Relaxed structures from a DFT study of interstitial O in amorphous In-Ga-Zn oxide (In:Ga:Zn = 4:2:3)

They can include metastable forms and reference structures, such as a clean host or a free molecule. Learned potentials proposed many of the starting structures, and made any amorphous part.

A periodic cell (Ga16In32O97Zn24), relaxed in r2SCAN:
169
Lattice="12.9333 0 0 0 12.9333 0 0 0 12.9333" pbc="T T T"
Zn 3.582 1.911 0.155
Zn 2.923 4.723 0.205
O 0.307 8.429 0.393
O 1.986 0.737 0.522
Zn 9.874 1.248 0.525
O 5.191 0.858 0.646
Ga 11.393 8.33 0.586
O 1.373 5.682 0.737
Zn 8.835 10.587 0.707
Ga 6.905 1.49 0.804
In 11.672 11.646 0.849
O 6.984 3.262 1.079
Zn 1.875 7.488 1.215
O 9.701 12.347 1.238
O 8.836 5.629 1.275
In 3.565 10.242 1.325
Zn 5.453 4.378 1.381
O 6.567 8.312 1.387
O 3.716 3.426 1.512
O 0.166 2.576 1.552
O 3.681 8.124 1.558
O 11.739 4.996 1.821
O 9.823 2.575 1.996
O 10.434 7.778 2.07
O 12.009 9.876 2.077
Zn 1.067 0.896 2.239
Ga 11.549 3.17 2.231
Zn 7.495 6.854 2.195
O 5.273 10.909 2.329
Zn 5.269 12.841 2.308
Ga 10.32 6.008 2.375
O 12.564 12.635 2.429
O 7.229 0.659 2.463
Zn 0.63 5.315 2.498
O 8.19 10.473 2.514
In 8.185 3.912 2.648
O 6.53 5.304 2.787
Ga 6.578 9.518 2.767
Zn 0.586 9 2.934
O 2.231 10.106 2.963
O 10.953 10.418 2.964
Ga 8.436 12.292 2.965
O 1.072 7.152 3.12
In 3.193 3.348 3.532
Zn 3.961 8.055 3.641
O 7.814 8.055 3.725
In 9.669 8.926 3.745
O 1.956 1.653 3.764
O 9.615 5.244 3.908
O 3.809 6.044 3.941
O 11.658 2.761 4.016
O 1.396 4.371 3.993
O 9.858 12.811 4.046
O 5.135 3.24 4.142
O 4.809 0.287 4.164
In 12.032 11.831 4.262
Zn 6.289 1.643 4.411
O 5.552 9.236 4.363
In 9.904 1.891 4.517
O 8.017 2.797 4.472
In 5.544 5.17 4.643
Zn 0.482 2.717 4.685
O 12.844 9.76 4.695
O 7.434 12.016 4.704
O 10.875 7.547 4.881
In 1.963 6.321 4.952
In 5.514 11.321 5.035
In 1.936 10.231 5.088
In 2.884 0.451 5.249
O 1.01 12.275 5.203
O 2.924 8.31 5.322
Ga 10.287 5.909 5.537
Zn 6.84 8.073 5.453
O 9.388 9.843 5.617
O 3.54 11.402 5.705
Ga 12.164 8.489 5.829
O 6.633 6.23 5.912
In 9.185 11.861 5.948
O 3.311 2.298 6.102
O 0.52 7.259 6.184
O 11.279 12.315 6.157
O 6.363 1.801 6.438
O 11.558 4.877 6.358
O 0.135 2.002 6.516
O 9.761 2.112 6.621
Zn 7.969 2.957 6.599
O 2.033 4.94 6.686
Zn 1.701 3.01 7.117
O 9.363 6.568 7.072
In 0.136 12.824 7.108
Ga 4.804 2.575 7.159
O 7.162 8.787 7.236
O 4.811 4.43 7.341
Zn 2.775 8.34 7.281
O 1.597 10.014 7.29
O 5.602 11.453 7.306
In 9.405 8.715 7.371
O 11.518 9.129 7.411
In 11.48 3.08 7.51
O 2.227 0.197 7.617
Zn 6.541 0.206 7.648
In 0.193 5.838 7.629
Zn 6.497 5.551 7.68
O 8.377 12.525 7.702
In 3.271 11.302 7.861
O 7.637 4.054 8.118
Ga 5.927 9.799 8.099
Ga 3.273 5.077 8.161
Zn 9.546 0.931 8.324
O 4.107 9.389 8.339
O 2.335 6.836 8.383
O 4.942 1.283 8.572
O 0.166 3.989 8.621
Ga 9.993 5.808 8.671
O 2.692 3.158 8.802
In 0.088 9.745 8.759
O 10.164 3.996 8.935
O 11.633 6.617 8.867
O 12.674 11.796 8.872
O 11.208 1.522 9.143
O 5.951 6.519 9.213
In 2.808 1.154 9.398
O 8.98 9.074 9.355
O 8.154 1.601 9.7
Ga 7.998 3.497 9.843
O 6.183 9.624 9.929
In 7.388 7.813 9.962
O 3.123 11.673 9.97
O 3.342 5.31 10.079
O 8.942 6.364 10.069
O 1.642 8.972 10.175
In 1.401 4.175 10.317
Ga 2.367 7.117 10.263
In 5.711 1.463 10.539
O 11.919 9.251 10.521
In 11.98 12.918 10.477
O 6.25 3.487 10.642
Zn 12.01 7.284 10.589
O 9.936 12.173 10.584
O 0.999 0.985 10.673
In 10.857 3.041 10.701
In 3.663 9.744 10.669
O 6.633 12.475 10.716
In 9.978 10.078 10.825
Ga 8.39 0.159 10.92
In 5.332 5.394 10.855
O 0.827 6.253 10.859
O 3.812 1.09 11.243
O 3.82 7.74 11.271
O 9.045 3.859 11.39
Ga 6.44 10.746 11.396
O 12.506 3.903 11.595
O 6.942 6.824 11.842
Zn 0.617 9.67 11.829
In 2.1 12.401 11.792
O 8.113 10.349 11.929
O 2.255 3.3 12.014
O 12.853 11.649 12.046
O 11.353 1.408 12.112
In 8.937 5.841 12.104
O 11.047 6.799 12.332
O 5.059 10.017 12.365
O 8.182 1.069 12.496
In 0.516 2.162 12.503
O 2.425 10.484 12.533
Zn 12.688 5.593 12.598
O 4.699 5.549 12.885
In 5.182 7.715 12.925
O 10.545 9.86 12.879

A periodic cell (Ga16In32O97Zn24), relaxed in HSE06:
169
Lattice="12.9333 0 0 0 12.9333 0 0 0 12.9333" pbc="T T T"
Zn 3.573 1.896 0.161
Zn 2.92 4.719 0.185
O 0.289 8.445 0.41
O 1.97 0.744 0.512
Zn 9.889 1.236 0.525
Ga 11.38 8.313 0.587
O 5.198 0.87 0.65
O 1.367 5.663 0.742
Zn 8.86 10.625 0.707
Ga 6.918 1.471 0.804
In 11.702 11.61 0.866
O 6.994 3.238 1.091
Zn 1.862 7.476 1.192
Zn 5.469 4.369 1.329
O 8.841 5.627 1.263
In 3.59 10.213 1.281
O 9.77 12.342 1.25
O 3.669 8.117 1.441
O 6.54 8.311 1.37
O 0.113 2.529 1.53
O 3.721 3.431 1.497
O 11.74 4.993 1.86
O 9.816 2.588 1.987
O 10.416 7.772 2.07
O 11.985 9.863 2.125
Zn 1.052 0.896 2.231
Ga 11.535 3.172 2.238
Zn 7.49 6.866 2.172
O 5.276 10.905 2.238
Zn 5.297 12.825 2.311
O 7.239 0.626 2.447
Ga 10.311 6.004 2.375
O 12.641 12.537 2.45
Zn 0.629 5.342 2.517
O 8.185 10.477 2.503
In 8.186 3.911 2.643
O 6.536 5.298 2.749
Ga 6.565 9.529 2.741
Zn 0.603 9.007 2.958
O 2.389 9.92 3.049
O 10.976 10.38 3.02
Ga 8.425 12.276 3.004
O 1.09 7.159 3.123
In 3.174 3.325 3.492
Zn 3.834 8.208 3.622
O 7.791 8.068 3.711
O 1.96 1.643 3.763
In 9.647 8.914 3.752
O 9.605 5.252 3.909
O 3.797 6.168 3.902
O 11.65 2.724 4.009
O 1.422 4.37 3.989
O 9.851 12.819 4.059
O 4.822 0.285 4.172
O 5.08 3.299 4.174
O 5.541 9.299 4.342
In 12.053 11.814 4.281
Zn 6.24 1.701 4.439
In 9.89 1.89 4.521
O 8.009 2.793 4.456
In 5.5 5.253 4.557
Zn 0.476 2.727 4.683
O 12.884 9.761 4.719
O 7.445 11.984 4.719
O 10.868 7.553 4.877
In 1.991 6.341 4.961
In 5.525 11.336 5.078
In 1.953 10.223 5.159
O 1.031 12.265 5.226
In 2.887 0.448 5.25
Zn 6.797 8.092 5.439
O 2.923 8.318 5.413
Ga 10.292 5.915 5.534
O 9.415 9.841 5.624
O 3.549 11.423 5.738
Ga 12.165 8.481 5.822
O 6.553 6.248 5.895
In 9.204 11.849 5.947
O 3.309 2.258 6.139
O 0.497 7.226 6.149
O 11.297 12.311 6.147
O 11.554 4.872 6.346
O 6.355 1.816 6.458
O 0.139 2.008 6.517
O 9.77 2.13 6.612
Zn 7.971 2.954 6.609
O 2.05 4.949 6.682
Zn 1.705 3.016 7.127
O 9.377 6.574 7.072
In 0.139 12.835 7.113
Ga 4.792 2.567 7.189
O 7.168 8.814 7.207
O 1.609 10.028 7.341
O 5.613 11.456 7.319
O 4.801 4.403 7.414
Zn 2.799 8.357 7.352
In 9.412 8.714 7.369
O 11.53 9.118 7.405
In 11.489 3.089 7.506
In 0.191 5.838 7.607
O 2.208 0.191 7.661
Zn 6.554 0.208 7.655
Zn 6.48 5.531 7.655
O 8.396 12.541 7.675
In 3.274 11.321 7.893
O 7.655 4.062 8.13
Ga 5.949 9.806 8.11
Ga 3.256 5.07 8.174
Zn 9.56 0.942 8.319
O 2.317 6.829 8.397
O 4.126 9.428 8.392
O 4.933 1.271 8.588
O 0.183 4.004 8.598
Ga 10.008 5.809 8.67
O 2.67 3.152 8.826
In 0.068 9.765 8.764
O 10.199 4.005 8.925
O 11.651 6.61 8.855
O 12.648 11.807 8.864
O 11.224 1.531 9.135
O 5.995 6.497 9.219
In 2.781 1.164 9.415
O 9.007 9.06 9.352
O 8.18 1.595 9.701
Ga 7.97 3.474 9.847
O 6.274 9.613 9.911
In 7.418 7.793 9.962
O 3.101 11.67 9.994
O 3.336 5.307 10.081
O 8.993 6.386 10.085
O 1.621 8.972 10.187
In 1.381 4.185 10.312
Ga 2.356 7.115 10.267
In 5.679 1.442 10.546
O 11.903 9.258 10.511
In 11.969 12.922 10.475
O 6.232 3.455 10.644
Zn 11.997 7.288 10.579
O 9.936 12.172 10.561
O 0.984 0.973 10.683
In 10.843 3.038 10.685
In 3.622 9.748 10.681
O 6.627 12.488 10.708
In 5.329 5.373 10.822
In 9.972 10.088 10.824
Ga 8.389 0.152 10.919
O 0.825 6.25 10.869
O 3.792 1.089 11.243
O 3.82 7.745 11.239
O 9.037 3.867 11.362
Ga 6.449 10.744 11.368
O 12.49 3.897 11.574
O 6.96 6.818 11.833
Zn 0.595 9.669 11.832
In 2.077 12.406 11.798
O 8.127 10.428 11.927
O 2.224 3.303 12
O 11.343 1.42 12.082
In 8.941 5.833 12.098
O 12.84 11.652 12.05
O 11.052 6.787 12.337
O 5.055 10.013 12.303
O 8.193 1.04 12.504
In 0.5 2.166 12.487
Zn 12.693 5.581 12.588
O 2.411 10.509 12.554
O 4.708 5.531 12.838
In 5.186 7.7 12.884
O 10.549 9.845 12.876

A periodic cell (Ga16In32O97Zn24, charge -1, net moment 1 μB), relaxed in r2SCAN:
169
Lattice="12.9333 0 0 0 12.9333 0 0 0 12.9333" pbc="T T T"
In 5.165 7.677 0.017
Zn 3.659 1.918 0.116
O 10.461 9.753 0.097
Zn 2.911 4.753 0.302
Zn 9.956 1.421 0.376
Ga 11.329 8.175 0.448
O 2.054 0.741 0.502
Zn 8.36 9.513 0.546
O 5.198 0.842 0.738
O 0.171 8.697 0.743
Ga 6.923 1.445 0.809
O 1.435 5.839 0.839
In 11.666 11.352 0.994
O 6.979 3.218 1.137
O 10.009 12.557 1.12
O 8.901 5.672 1.318
O 6.718 8.439 1.32
In 3.672 10.246 1.349
Zn 5.452 4.34 1.371
Zn 1.844 7.668 1.487
O 3.735 8.121 1.482
O 0.101 2.398 1.579
O 3.709 3.414 1.565
O 11.812 4.933 1.904
O 9.812 2.611 1.984
Zn 1.107 0.778 2.216
Zn 7.531 6.878 2.191
O 10.761 7.719 2.165
Ga 11.55 3.121 2.27
O 5.392 10.907 2.345
O 7.35 0.496 2.392
Ga 10.387 5.962 2.421
O 8.306 10.441 2.437
Ga 8.772 12.268 2.428
O 12.88 12.26 2.41
Zn 5.35 12.83 2.376
Zn 0.691 5.327 2.572
In 8.181 3.928 2.666
O 6.522 5.355 2.746
Ga 6.646 9.559 2.838
O 11.241 10.217 2.849
Zn 12.642 8.701 2.999
O 0.922 7.195 3.236
O 2.653 9.852 3.156
In 3.243 3.197 3.6
O 7.863 8.098 3.706
Zn 3.857 8.272 3.738
In 9.705 9.066 3.696
O 1.923 1.574 3.77
O 9.609 5.263 3.938
O 3.777 6.234 3.943
O 9.798 12.678 3.944
O 11.631 2.659 4.044
O 1.469 4.333 4.022
O 4.753 0.291 4.181
O 5.196 3.266 4.189
In 12.046 11.701 4.226
O 8.024 2.759 4.442
O 5.622 9.289 4.43
Zn 6.346 1.535 4.511
In 9.857 1.763 4.469
In 5.479 5.258 4.582
Zn 0.479 2.687 4.656
O 12.856 9.669 4.76
O 10.868 7.615 4.892
In 1.962 6.349 5.033
In 1.919 10.153 5.117
In 5.457 11.324 5.107
O 0.997 12.197 5.242
O 7.199 12.406 5.234
In 2.835 0.402 5.3
Ga 10.263 5.971 5.542
Zn 6.872 8.091 5.488
O 2.917 8.28 5.53
O 9.325 9.885 5.594
O 3.502 11.371 5.781
O 6.581 6.261 5.902
In 9.171 11.91 5.911
O 3.302 2.315 6.029
Ga 12.141 8.47 5.952
O 11.276 12.348 6.063
O 0.451 7.199 6.261
O 11.476 4.874 6.385
O 6.383 1.874 6.49
O 0.136 1.999 6.505
O 9.723 2.027 6.582
Zn 8 3.008 6.573
O 1.949 4.917 6.74
O 9.332 6.655 7.04
Ga 4.794 2.609 7.121
Zn 1.715 2.953 7.089
In 0.106 12.804 7.115
Zn 6.687 0.091 7.308
O 7.145 8.871 7.253
In 11.428 3.022 7.449
O 4.753 4.461 7.358
Zn 2.77 8.382 7.447
In 9.354 8.812 7.397
O 1.572 10.027 7.399
O 11.481 9.182 7.485
O 5.508 11.463 7.459
O 2.195 0.231 7.658
Zn 6.448 5.597 7.698
In 0.118 5.765 7.682
O 8.468 12.409 7.783
In 3.257 11.342 7.944
O 7.642 4.127 8.049
Ga 3.218 5.068 8.192
Ga 5.923 9.819 8.216
Zn 9.511 0.899 8.407
O 2.293 6.825 8.444
O 4.819 1.361 8.512
O 4.09 9.429 8.522
Ga 9.898 5.796 8.604
O 2.577 3.186 8.808
O 12.913 3.972 8.768
O 10.075 3.962 8.875
O 11.536 6.592 8.878
In 0.052 9.767 8.864
O 12.646 11.808 8.9
O 11.228 1.513 9.086
O 5.931 6.613 9.223
O 9.05 9.01 9.412
In 2.856 1.183 9.475
O 8.166 1.658 9.745
Ga 8.149 3.635 9.807
O 8.734 6.108 9.982
O 6.304 9.635 10.014
O 3.337 5.296 10.108
In 7.45 7.799 10.079
O 3.085 11.729 10.081
In 5.868 1.59 10.318
Ga 2.383 7.113 10.31
O 1.6 8.977 10.282
In 1.402 4.167 10.351
Zn 12.039 7.264 10.55
O 9.944 12.164 10.541
In 11.95 12.925 10.506
In 11 3.125 10.593
O 6.39 3.614 10.585
O 11.878 9.224 10.648
O 6.607 12.545 10.649
O 1.022 0.971 10.711
In 5.327 5.393 10.822
In 3.631 9.769 10.75
O 0.837 6.263 10.889
Ga 8.381 0.1 10.985
In 9.887 10.08 10.954
O 4.014 1.337 11.204
O 3.834 7.752 11.277
O 9.213 3.878 11.434
Ga 6.421 10.866 11.41
O 12.57 3.92 11.662
O 6.816 6.74 11.902
Zn 0.592 9.648 11.939
In 1.975 12.335 11.855
O 11.406 1.492 11.994
O 2.243 3.349 12.089
In 9.029 5.867 12.105
O 8.719 8.023 12.143
O 8.111 10.807 12.066
O 12.8 11.605 12.105
O 11.201 6.666 12.313
O 5.069 10.067 12.383
O 8.21 1.111 12.498
In 0.544 2.149 12.526
O 2.411 10.451 12.63
Zn 12.832 5.562 12.651
O 4.694 5.506 12.884

A periodic cell (Ga16In32O97Zn24, charge -1, net moment 1 μB), relaxed in HSE06:
169
Lattice="12.9333 0 0 0 12.9333 0 0 0 12.9333" pbc="T T T"
Zn 3.652 1.897 0.125
O 10.467 9.753 0.088
Zn 2.919 4.756 0.269
Zn 9.957 1.397 0.4
Ga 11.323 8.172 0.45
O 2.033 0.748 0.492
Zn 8.358 9.553 0.568
O 0.163 8.693 0.743
O 5.202 0.85 0.756
Ga 6.925 1.44 0.819
O 1.425 5.817 0.828
In 11.658 11.341 1.006
O 6.981 3.209 1.154
O 10.014 12.544 1.154
Zn 5.461 4.347 1.341
O 8.901 5.667 1.314
O 6.707 8.436 1.321
In 3.665 10.225 1.342
O 3.726 8.122 1.432
O 3.712 3.423 1.547
Zn 1.845 7.642 1.465
O 0.065 2.378 1.552
O 11.804 4.926 1.929
O 9.808 2.623 1.984
Zn 1.081 0.777 2.204
Zn 7.528 6.88 2.191
O 10.758 7.715 2.165
Ga 11.543 3.119 2.276
O 5.391 10.888 2.281
O 7.351 0.486 2.392
Ga 10.38 5.96 2.419
O 12.877 12.237 2.414
Zn 5.372 12.801 2.379
O 8.302 10.448 2.452
Ga 8.774 12.271 2.458
Zn 0.684 5.335 2.57
In 8.184 3.926 2.665
O 6.528 5.345 2.742
Ga 6.64 9.565 2.829
O 11.229 10.21 2.87
Zn 12.636 8.685 3.001
O 0.94 7.194 3.228
O 2.693 9.865 3.172
In 3.222 3.194 3.556
O 7.865 8.107 3.703
In 9.702 9.06 3.714
O 1.928 1.569 3.758
Zn 3.861 8.297 3.76
O 9.607 5.276 3.941
O 3.784 6.272 3.945
O 11.631 2.632 4.036
O 1.48 4.33 4.011
O 9.783 12.703 3.97
O 4.768 0.277 4.188
O 5.143 3.287 4.203
In 12.07 11.682 4.229
O 8.022 2.762 4.438
O 5.635 9.322 4.428
Zn 6.309 1.575 4.523
In 9.854 1.777 4.49
In 5.467 5.27 4.551
Zn 0.479 2.683 4.659
O 12.882 9.666 4.755
O 10.88 7.62 4.891
In 1.977 6.359 5.026
In 1.936 10.159 5.124
In 5.459 11.329 5.144
O 1.015 12.197 5.244
In 2.842 0.402 5.287
O 7.212 12.366 5.258
Ga 10.273 5.978 5.542
Zn 6.873 8.094 5.49
O 2.912 8.292 5.547
O 9.347 9.873 5.613
O 3.504 11.387 5.798
O 6.54 6.263 5.887
Ga 12.154 8.475 5.948
In 9.194 11.891 5.91
O 11.3 12.323 6.049
O 3.288 2.279 6.06
O 0.45 7.187 6.229
O 11.475 4.873 6.381
O 6.374 1.872 6.505
O 0.132 1.997 6.51
O 9.739 2.052 6.589
Zn 7.996 2.997 6.589
O 1.979 4.932 6.724
O 9.352 6.661 7.047
Ga 4.774 2.588 7.143
Zn 1.705 2.968 7.113
In 0.115 12.804 7.106
Zn 6.722 0.069 7.282
O 7.153 8.878 7.252
O 4.755 4.433 7.386
In 9.369 8.806 7.412
O 1.571 10.039 7.412
In 11.442 3.037 7.468
Zn 2.77 8.397 7.464
O 11.497 9.169 7.485
O 5.51 11.464 7.462
O 2.178 0.219 7.693
Zn 6.44 5.574 7.679
In 0.129 5.774 7.652
O 8.507 12.417 7.766
In 3.251 11.35 7.957
O 7.678 4.14 8.061
Ga 3.222 5.067 8.191
Ga 5.924 9.821 8.21
Zn 9.525 0.915 8.406
O 2.292 6.826 8.44
O 4.802 1.352 8.534
O 4.092 9.453 8.535
Ga 9.919 5.796 8.611
O 0.045 3.981 8.699
O 2.587 3.182 8.825
O 10.111 3.971 8.894
O 11.564 6.58 8.865
In 0.046 9.792 8.864
O 12.616 11.823 8.888
O 11.231 1.531 9.109
O 5.952 6.59 9.216
O 9.061 9.012 9.422
In 2.838 1.185 9.487
O 8.167 1.654 9.748
Ga 8.121 3.613 9.81
O 8.788 6.161 9.998
In 7.45 7.793 10.045
O 6.347 9.636 9.987
O 3.341 5.304 10.099
O 3.058 11.722 10.093
In 5.836 1.576 10.326
In 1.393 4.178 10.33
Ga 2.381 7.111 10.299
O 1.581 8.98 10.282
Zn 12.033 7.273 10.537
In 11.947 12.93 10.507
In 10.95 3.103 10.624
O 6.364 3.595 10.574
O 11.867 9.237 10.633
O 9.94 12.175 10.555
O 1.008 0.961 10.721
O 6.607 12.553 10.667
In 5.334 5.395 10.81
In 3.594 9.777 10.759
O 0.84 6.26 10.879
In 9.89 10.098 10.948
Ga 8.376 0.113 10.989
O 3.995 1.327 11.207
O 3.82 7.766 11.261
O 9.173 3.89 11.418
Ga 6.424 10.854 11.384
O 12.55 3.913 11.617
O 6.829 6.782 11.869
Zn 0.576 9.656 11.941
In 1.955 12.337 11.862
O 11.395 1.49 11.999
O 8.109 10.787 12.047
O 2.213 3.361 12.066
In 9.014 5.867 12.103
O 12.786 11.608 12.115
O 8.744 8.012 12.216
O 11.202 6.671 12.308
O 5.064 10.058 12.338
O 8.213 1.1 12.512
In 0.535 2.16 12.509
Zn 12.835 5.554 12.617
O 2.408 10.47 12.641
O 4.704 5.515 12.857
In 5.172 7.689 12.916

A periodic cell (Ga16In32O97Zn24, charge -2), relaxed in r2SCAN:
169
Lattice="12.9333 0 0 0 12.9333 0 0 0 12.9333" pbc="T T T"
In 5.168 7.637 0.008
Zn 3.665 1.905 0.107
O 10.636 9.972 0.092
Zn 2.932 4.732 0.31
Ga 11.053 8.171 0.331
Zn 9.946 1.448 0.402
O 2.058 0.733 0.491
Zn 8.353 9.462 0.586
O 5.202 0.819 0.725
O 0.079 8.624 0.735
Ga 6.924 1.43 0.816
O 1.458 5.802 0.848
In 11.715 11.439 1.021
O 6.975 3.198 1.159
O 10.039 12.63 1.195
O 8.895 5.649 1.346
O 6.684 8.412 1.332
In 3.682 10.232 1.321
Zn 5.45 4.323 1.382
Zn 1.787 7.677 1.42
O 3.701 8.107 1.446
O 0.083 2.38 1.557
O 3.713 3.379 1.578
O 9.813 2.627 2.01
O 11.811 4.933 1.953
Zn 1.123 0.794 2.21
Zn 7.539 6.869 2.201
O 10.746 7.746 2.164
Ga 11.558 3.126 2.284
O 7.341 0.483 2.401
Ga 10.387 5.983 2.431
O 8.292 10.439 2.438
O 5.389 10.897 2.359
Ga 8.776 12.261 2.445
Zn 5.34 12.82 2.37
O 0.003 12.251 2.455
Zn 0.69 5.349 2.58
In 8.186 3.94 2.671
O 6.513 5.349 2.75
Ga 6.639 9.545 2.846
Zn 12.586 8.698 2.868
O 11.184 10.272 2.885
O 2.695 9.875 3.146
O 0.926 7.209 3.225
In 3.242 3.191 3.611
O 7.857 8.1 3.708
Zn 3.843 8.264 3.699
In 9.698 9.07 3.713
O 1.915 1.575 3.777
O 3.787 6.232 3.934
O 11.646 2.628 4.047
O 1.468 4.33 4.022
O 9.613 5.271 3.955
O 9.768 12.686 3.982
O 4.733 0.294 4.171
O 5.193 3.26 4.201
In 12.034 11.687 4.248
O 8.023 2.763 4.447
O 5.623 9.279 4.445
Zn 6.345 1.525 4.504
In 9.857 1.772 4.475
In 5.479 5.254 4.587
Zn 0.485 2.693 4.677
O 12.862 9.642 4.697
O 10.854 7.62 4.902
In 1.963 6.358 5.008
In 1.907 10.144 5.082
In 5.43 11.32 5.078
O 7.17 12.405 5.238
In 2.814 0.398 5.306
O 0.979 12.188 5.257
Zn 6.884 8.096 5.505
O 2.92 8.284 5.508
Ga 10.262 5.976 5.557
O 9.259 9.872 5.621
O 3.481 11.366 5.769
O 6.632 6.246 5.872
Ga 12.15 8.477 5.922
In 9.143 11.903 5.921
O 3.28 2.308 6.034
O 11.257 12.322 6.089
O 0.462 7.211 6.248
O 11.489 4.885 6.39
O 6.38 1.884 6.481
O 0.131 1.99 6.516
O 9.735 2.05 6.591
Zn 7.998 3.01 6.566
O 1.989 4.93 6.72
Ga 4.78 2.598 7.11
Zn 1.69 2.979 7.121
O 9.344 6.667 7.063
In 0.092 12.799 7.125
Zn 6.652 0.098 7.306
O 4.773 4.454 7.308
O 7.128 8.834 7.304
Zn 2.746 8.378 7.42
In 9.362 8.819 7.436
O 1.541 10.015 7.384
O 5.484 11.462 7.439
In 11.44 3.042 7.473
O 11.481 9.19 7.459
O 2.19 0.221 7.655
Zn 6.472 5.572 7.66
In 0.154 5.785 7.675
O 8.444 12.441 7.783
In 3.224 11.322 7.93
O 7.68 4.128 8.053
Ga 3.259 5.081 8.172
Ga 5.887 9.828 8.201
Zn 9.512 0.922 8.391
O 2.3 6.823 8.429
O 4.844 1.334 8.496
O 4.061 9.421 8.5
Ga 9.933 5.828 8.63
O 0.073 3.962 8.695
O 2.643 3.17 8.797
O 10.118 3.997 8.908
O 11.58 6.611 8.876
In 0.039 9.752 8.874
O 12.642 11.802 8.906
O 11.217 1.529 9.108
O 5.871 6.588 9.14
In 2.869 1.163 9.467
O 9.006 9.026 9.454
O 8.185 1.678 9.754
Ga 8.145 3.655 9.821
O 8.743 6.184 9.971
In 7.358 7.797 9.966
O 6.24 9.656 10.006
O 3.368 5.293 10.083
O 3.082 11.726 10.068
In 5.876 1.587 10.312
In 1.446 4.148 10.332
Ga 2.399 7.11 10.294
O 1.593 8.964 10.288
In 11.936 12.922 10.509
O 6.38 3.612 10.564
Zn 12.074 7.225 10.583
O 11.874 9.194 10.635
O 9.933 12.143 10.56
O 1.028 0.983 10.69
In 10.957 3.134 10.651
O 6.633 12.546 10.661
In 5.352 5.414 10.823
In 3.609 9.766 10.756
O 0.884 6.225 10.87
Ga 8.401 0.127 10.971
In 9.881 10.039 11.032
O 4.028 1.321 11.193
O 3.847 7.748 11.26
O 9.175 3.949 11.439
Ga 6.412 10.866 11.415
O 12.606 3.893 11.617
O 6.794 6.796 11.797
In 1.965 12.322 11.84
O 11.386 1.495 12.006
Zn 0.519 9.626 11.985
O 2.269 3.333 12.085
In 8.984 5.978 12.107
O 8.078 10.713 12.093
O 12.836 11.651 12.083
O 11.29 6.559 12.293
O 5.041 10.099 12.385
O 8.214 1.11 12.502
In 0.555 2.141 12.507
O 9.217 8.041 12.5
Zn 12.878 5.536 12.649
O 2.381 10.432 12.627
O 4.701 5.483 12.894
